Relaxed surfaces of Sr3Sc2O5Cu2S2 (I4/mmm)

Miller indices refer to the conventional cell with roughly a = 4.0 Å, c = 26.8 Å. A slab's termination, or an adsorbate's site, needn't be the most stable one. Unless it was free, the lattice is the bulk crystal's, which may come from another functional.

A (105) slab (16 Cu, 40 O, 16 S, 16 Sc and 24 Sr atoms), relaxed in r2SCAN+rVV10 with the first 38 atoms held:
112
Lattice="8.1167 0 0 -2.0292 16.3848 0 0 0 28.1467" pbc="T T F"
O 2.029 9.342 12.269
O 6.088 9.342 12.269
O 2.029 6.333 12.48
O 6.088 6.333 12.48
S 2.029 12.866 12.463
S 6.088 12.866 12.463
S 0 16.185 12.497
S 4.058 16.185 12.497
O 2.029 3.324 12.691
O 6.088 3.324 12.691
Sr 0 10.518 13.196
Sr 4.058 10.518 13.196
Cu 0 13.897 13.277
Cu 4.058 13.897 13.277
Sc 2.029 7.883 13.703
Sc 6.088 7.883 13.703
O 0 8.085 13.862
O 4.058 8.085 13.862
Sr 0 5.076 14.073
Sr 4.058 5.076 14.073
O 0 2.067 14.285
O 4.058 2.067 14.285
Sc 2.029 2.27 14.444
Sc 6.088 2.27 14.444
Cu 2.029 12.64 14.87
Cu 6.088 12.64 14.87
Sr 2.029 16.02 14.951
Sr 6.088 16.02 14.951
O 2.029 6.829 15.455
O 6.088 6.829 15.455
O 2.029 3.82 15.667
O 6.088 3.82 15.667
S 2.029 10.353 15.65
S 6.088 10.353 15.65
S 0 13.672 15.683
S 4.058 13.672 15.683
O 2.029 0.811 15.878
O 6.088 0.811 15.878
O 0 7.302 7.623
O 4.057 6.887 7.738
Sc 2.044 7.198 8.172
Sc 6.071 7.204 8.17
Sr -0.002 10.121 8.173
Sr -0.003 4.368 8.635
Sr 4.059 4.471 8.612
O 1.792 11.635 8.905
O 6.322 11.64 8.908
Cu -0.111 1.025 8.998
Cu 4.121 1.027 8.991
S 2.027 2.183 9.222
S 6.07 2.246 9.176
Sr 4.054 12.763 9.246
O 1.967 5.597 9.274
O 6.15 5.616 9.284
S 2.019 15.19 9.25
S 6.092 15.193 9.252
O 1.961 8.587 9.508
O 6.156 8.597 9.501
Sr 0 13.054 9.937
Cu 4.041 15.968 10.104
Cu -0.016 16.302 10.134
Sc 2.069 10.41 10.465
Sc 6.047 10.414 10.465
O 0 10.423 10.681
O 4.058 10.642 10.677
O 4.058 4.593 11.043
Sr 4.059 7.799 11.04
O -0.001 4.52 11.063
Sr -0.002 7.814 11.087
Sc 2.022 4.76 11.256
Sc 6.093 4.762 11.256
Cu 2.116 15.024 11.594
Cu 5.933 14.991 11.575
Sr 0 2.053 11.79
Sr 4.057 2.067 11.782
Sr 0.001 8.086 16.365
Sr 4.058 8.1 16.357
Cu -0.087 11.514 16.553
Cu 4.213 11.547 16.572
Sc 2.036 5.393 16.89
Sc 6.082 5.39 16.891
Sr 4.061 2.339 17.06
Sr -0.001 2.353 17.107
O 0 5.559 17.104
O 4.059 5.632 17.084
O 6.088 15.896 17.469
O 2.03 16.115 17.466
Sc -0.039 16.127 17.682
Sc 4.099 16.124 17.682
Cu 2.045 10.236 18.013
Cu 6.105 10.57 18.043
Sr 2.029 13.483 18.21
O 2.097 1.565 18.639
O 6.019 1.556 18.645
O 6.025 4.537 18.863
O 2.091 4.555 18.873
S 2.032 7.969 18.925
S 0.01 11.348 18.896
S 4.053 11.344 18.894
Sr 6.092 13.774 18.901
S 6.105 7.906 18.971
Cu 4.169 9.128 19.149
Cu -0.062 9.125 19.155
O 0.237 14.903 19.241
O 3.824 14.898 19.239
Sr -0.001 5.681 19.535
Sr 4.061 5.785 19.511
Sr 4.06 0.031 19.974
Sc 6.104 2.948 19.977
Sc 2.014 2.954 19.975
O 0.001 3.265 20.409
O 4.058 2.851 20.524

A (001) slab (4 Cu, 10 O, 4 S, 4 Sc and 6 Sr atoms), relaxed in r2SCAN+rVV10:
28
Lattice="5.7394 0 0 0 5.7394 0 0 0 28.2656" pbc="T T F"
Cu 1.435 1.435 8.186
Cu 1.435 4.305 8.186
S 2.906 0 8.817
S 5.703 2.87 8.817
Sr 5.714 0 10.407
Sr 2.895 2.87 10.407
O 4.305 1.435 11.799
O 4.305 4.305 11.799
O 1.435 1.435 12.029
O 1.435 4.305 12.029
Sc 2.889 0 12.172
Sc 5.72 2.87 12.172
Sr 0.007 0 14.133
O 3.11 0 14.133
Sr 2.863 2.87 14.133
O 5.499 2.87 14.133
Sc 2.889 0 16.093
Sc 5.72 2.87 16.093
O 1.435 1.435 16.236
O 1.435 4.305 16.236
O 4.305 1.435 16.466
O 4.305 4.305 16.466
Sr 5.714 0 17.858
Sr 2.895 2.87 17.858
S 2.906 0 19.449
S 5.703 2.87 19.449
Cu 1.435 1.435 20.08
Cu 1.435 4.305 20.08

A (102) slab (12 Cu, 30 O, 12 S, 12 Sc and 18 Sr atoms), relaxed in r2SCAN+rVV10 with the first 34 atoms held:
84
Lattice="4.0583 0 0 0 26.9811 0 0 0 27.3196" pbc="T T F"
O 0 0.297 11.428
O 0 13.788 11.428
Sr 0 7.492 11.57
Sr 2.029 1.725 11.879
O 2.029 8.92 12.021
O 2.029 22.411 12.021
Sc 0 22.657 12.098
S 2.029 16.542 12.297
Cu 0 4.304 12.692
Sr 0 11.049 12.692
Cu 0 17.794 12.692
O 0 24.539 12.692
S 2.029 5.556 13.087
Sc 0 26.422 13.286
O 2.029 13.177 13.364
O 2.029 26.668 13.364
Sr 2.029 20.372 13.506
Sr 0 14.605 13.814
O 0 8.31 13.956
Sc 2.029 8.556 14.033
O 0 21.801 13.956
S 0 2.441 14.232
Cu 2.029 3.693 14.627
O 2.029 10.438 14.627
Cu 2.029 17.184 14.627
Sr 2.029 23.929 14.627
S 0 18.436 15.023
Sc 2.029 12.321 15.221
O 0 12.567 15.299
O 0 26.057 15.299
Sr 0 6.271 15.441
Sr 2.029 0.504 15.749
O 2.029 7.7 15.891
O 2.029 21.19 15.891
Sr 0 8.838 7.825
O 2.029 10.221 8.129
O 2.029 23.397 8.06
Sc 0 23.819 8.349
S 2.029 18.068 8.514
S 2.029 6.816 9.08
Sr 0 12.247 9.187
O 0 25.555 9.217
Cu 0 5.602 9.302
Cu 0 18.71 9.293
O 2.029 14.139 9.352
Sc 0 0.554 9.473
O 2.029 0.766 9.513
Sr 0 15.709 9.652
Sr 2.029 21.42 9.667
O 0 22.751 9.987
O 0 9.613 10.09
Sc 2.029 9.791 10.172
S 0 3.602 10.375
Cu 2.029 4.766 10.797
Cu 2.029 18.194 10.802
Sr 2.029 25.261 10.769
O 2.029 11.651 10.853
S 0 19.752 11.347
Sc 2.029 13.607 11.366
S 2.029 15.226 15.973
Sc 0 21.371 15.954
Cu 0 3.231 16.523
Cu 0 16.784 16.518
O 0 23.327 16.467
Sr 0 9.717 16.551
S 2.029 4.394 16.945
Sc 0 25.187 17.147
O 2.029 25.365 17.23
O 2.029 12.227 17.333
Sr 0 13.558 17.653
Sr 2.029 19.268 17.668
O 0 7.231 17.807
Sc 2.029 7.443 17.846
Cu 2.029 2.394 18.018
Cu 2.029 16.268 18.026
O 0 20.839 17.968
O 2.029 9.423 18.103
Sr 2.029 22.731 18.133
S 0 1.18 18.24
S 0 16.909 18.806
Sc 2.029 11.159 18.97
O 0 24.757 19.191
O 0 11.581 19.259
Sr 2.029 26.14 19.495

A (103) slab (12 Cu, 30 O, 12 S, 12 Sc and 18 Sr atoms), relaxed in r2SCAN+rVV10 with the first 30 atoms held:
84
Lattice="8.1167 0 0 -2.0292 14.2332 0 0 0 26.4052" pbc="T T F"
Sr 0 9.894 11.368
Sr 4.058 9.894 11.368
S 0 1.156 11.724
S 4.058 1.156 11.724
O 0 7.009 12.248
O 4.058 7.009 12.248
Cu 2.029 2.343 12.286
Cu 6.088 2.343 12.286
O 2.029 11.911 12.323
O 6.088 11.911 12.323
Sc 2.029 7.241 12.358
Sc 6.088 7.241 12.358
Sr 0 13.265 12.963
Sr 4.058 13.265 12.963
O 2.029 9.026 13.203
O 6.088 9.026 13.203
Sr 0 4.787 13.442
Sr 4.058 4.787 13.442
Sc 2.029 10.811 14.047
Sc 6.088 10.811 14.047
Cu 0 1.475 14.12
Cu 4.058 1.475 14.12
O 2.029 6.141 14.082
O 6.088 6.141 14.082
O 0 11.043 14.157
O 4.058 11.043 14.157
S 2.029 2.663 14.681
S 6.088 2.663 14.681
Sr 0 8.158 15.037
Sr 4.058 8.158 15.037
S 4.006 3.166 8.111
S 0.14 3.327 8.158
O 0 8.975 8.228
Sr -0.003 11.731 8.152
Cu 6.117 3.497 8.517
O 4.061 8.516 8.458
O -1.807 13.426 8.538
O 1.801 13.41 8.535
Sr 6.072 0.248 8.611
Sc 2.048 8.89 8.749
Sc 6.071 8.893 8.749
Sr 2.034 0.725 9.208
Cu 2.127 3.756 9.202
Sr 0 6.163 9.849
Sr 4.068 6.284 9.797
O 1.983 10.534 9.766
O 6.134 10.539 9.761
O 1.957 7.646 10.24
O 6.163 7.649 10.242
Cu -0.347 2.847 10.326
Cu 4.449 2.858 10.324
Sc 2.07 12.494 10.346
Sc 6.044 12.5 10.344
O -0.001 12.602 10.498
O 4.056 12.85 10.451
S 6.074 4.456 11.187
S 2.039 4.509 11.281
S 2.019 13.543 15.124
S 6.101 13.596 15.218
O 4.06 5.45 15.907
O 0.002 5.202 15.954
Cu 1.638 0.961 16.082
Cu 6.435 0.971 16.079
Sc 1.989 5.558 16.059
Sc 6.131 5.552 16.062
O 2.102 10.405 16.166
O 6.012 10.403 16.163
O 2.075 7.518 16.639
O 6.041 7.512 16.644
Sr -0.009 11.768 16.608
Sr 4.058 11.889 16.556
Cu 3.96 0.062 17.204
Sr 4.053 3.094 17.197
Sc 2.01 9.162 17.656
Sc 6.104 9.159 17.656
Sr 0.015 3.571 17.794
Cu -0.029 0.321 17.888
O 2.258 4.641 17.87
O 5.866 4.626 17.867
O -0.003 9.536 17.947
S 5.948 0.492 18.247
O 4.058 9.077 18.178
S 2.082 0.653 18.294
Sr 4.062 6.321 18.254

A (103) slab (6 Cu, 15 O, 6 S, 6 Sc and 9 Sr atoms), relaxed in r2SCAN+rVV10 with the first 19 atoms held:
42
Lattice="4.0583 0 0 -2.0292 14.2332 0 0 0 27.1206" pbc="T T F"
Sr 0 6.523 11.368
Cu 0 3.211 12.046
O 2.029 7.876 12.009
Sc 2.029 12.546 11.974
O 0 12.779 12.084
S 2.029 4.398 12.608
Sr 0 9.894 12.963
S 0 1.156 13.319
O 0 7.009 13.843
Cu 2.029 2.343 13.881
O 2.029 11.911 13.918
Sc 2.029 7.241 13.953
Sr 0 13.265 14.558
O 2.029 9.026 14.798
Sr 0 4.787 15.037
Sc 2.029 10.811 15.642
Cu 0 1.475 15.715
O 2.029 6.141 15.677
O 0 11.043 15.752
Sr 0 8.361 7.832
O 2.029 9.686 8.316
S 2.029 6.184 8.803
Cu 0 4.954 8.877
Sr 0 11.593 9.625
S 0 2.836 9.682
O 2.029 13.329 10.065
O 0 8.799 10.173
Cu 2.029 3.96 10.26
Sc 2.029 8.971 10.281
Sr 2.029 0.727 10.689
O 2.029 10.69 11.25
S 2.029 2.81 16.228
Sr 0 7.981 16.585
Cu 2.029 0.705 17.056
S 2.029 13.76 17.095
O 0 5.447 17.517
Sc 2.029 5.591 17.571
O 2.029 10.435 17.713
O 2.029 7.539 18.107
Sr 0 11.677 18.163
Sc 2.029 9.141 19.185
O 0 9.56 19.547

A (2 1 11) slab (16 Cu, 40 O, 16 S, 16 Sc and 24 Sr atoms), relaxed in r2SCAN+rVV10 with the first 45 atoms held:
112
Lattice="9.0747 0 0 2.7224 16.284 0 0 0 27.8581" pbc="T T F"
O 6.352 11.588 11.712
O 5.445 1.055 11.844
O 7.26 14.463 11.778
Sr 8.167 9.848 11.913
Sc 0.907 0.852 12.002
S 5.445 8.194 12.048
Cu 7.26 6.6 12.137
O 9.075 12.144 12.429
Sr 9.982 15.02 12.495
O 8.167 1.612 12.561
S 2.722 5.562 12.942
Cu 9.982 7.156 12.854
Sc 7.26 12.904 12.988
Sr 9.075 3.907 13.077
O 2.722 12.7 13.146
O 3.63 15.576 13.212
O 1.815 2.168 13.278
Sr 4.537 10.961 13.347
Sc 6.352 1.964 13.436
S 1.815 9.306 13.482
Cu 3.63 7.712 13.571
O 5.445 13.256 13.863
Sr 6.352 16.132 13.929
O 4.537 2.724 13.995
Cu 6.352 8.268 14.288
S 8.167 6.674 14.376
Sc 3.63 14.016 14.422
Sr 5.445 5.02 14.511
O 6.352 0.405 14.646
O 8.167 13.813 14.58
O 7.26 3.28 14.712
Sr 9.982 12.073 14.781
Sc 2.722 3.077 14.87
S 7.26 10.419 14.916
Cu 9.075 8.825 15.005
O 10.89 14.369 15.297
Sr 9.075 0.961 15.363
O 0.907 3.837 15.429
Cu 2.722 9.381 15.722
S 4.537 7.787 15.81
Sr 1.815 6.132 15.945
Sc 9.075 15.129 15.856
O 4.537 14.925 16.014
O 2.722 1.517 16.08
O 3.63 4.393 16.146
Sc 5.179 14.002 7.877
O 3.246 14.215 7.86
Sr 2.9 11.638 8.596
S 4.514 2.549 8.777
O 4.302 9.592 8.839
O 6.088 15.336 8.832
Sr 2.024 1.07 8.855
O 5.382 12.504 9.033
Cu 2.797 4.192 9.129
S 3.746 6.235 9.087
Sr 6.231 7.92 9.073
Sc 10.995 15.024 9.242
O 7.198 10.027 9.607
Cu 5.197 4.57 9.679
O 9.156 15.597 9.675
O 10.129 10.909 9.932
Sr 8.1 12.314 9.854
S 0.829 3.519 9.98
O 0.081 0.237 10.1
Sc 5.416 10.709 10.063
Sr 7.172 1.839 10.206
Cu 8.298 5.111 10.368
Sr 2.596 8.79 10.376
S 9.036 7.242 10.508
O 11.181 13.61 10.546
Sc 7.299 16.02 10.494
Cu 1.695 5.679 10.855
O 3.643 11.146 11.031
O 2.744 0.518 11.126
Sr 4.613 13.78 11.34
Cu 4.262 6.272 11.364
S 6.432 4.471 11.523
Sc 10.907 11.859 11.566
Sr 3.632 2.813 11.721
Sr 6.361 13.207 16.179
S 3.541 11.529 16.286
Sc 8.135 4.097 16.417
Cu 5.792 9.545 16.521
Sr 5.377 2.259 16.555
O 7.241 15.498 16.737
O 6.358 4.954 16.76
O 7.872 2.26 17.239
Cu 8.202 10.204 17.16
S 10.025 8.759 17.254
Cu 10.694 10.894 17.448
Sc 5.387 16.273 17.403
O 9.155 5.229 17.65
O 9.951 15.69 17.649
Sr 2.821 14.146 17.67
S 9.173 12.522 17.842
Sc 4.705 5.202 17.943
Sr 7.516 6.953 17.904
Sr 1.928 3.734 18.022
Cu 4.84 11.393 18.097
O 0.792 0.281 18.184
O 2.869 5.938 18.24
Sc 8.026 0.904 18.594
O 4.499 3.317 18.749
S 6.348 9.798 18.717
Sr 3.721 8.03 18.806
Cu 7.225 11.894 18.752
O 5.508 6.601 19.022
O 3.687 0.593 19.135
S 5.492 13.397 19.084
Sr 8.039 15.065 19.055
O 6.462 0.986 19.925
Sc 4.766 1.89 19.966
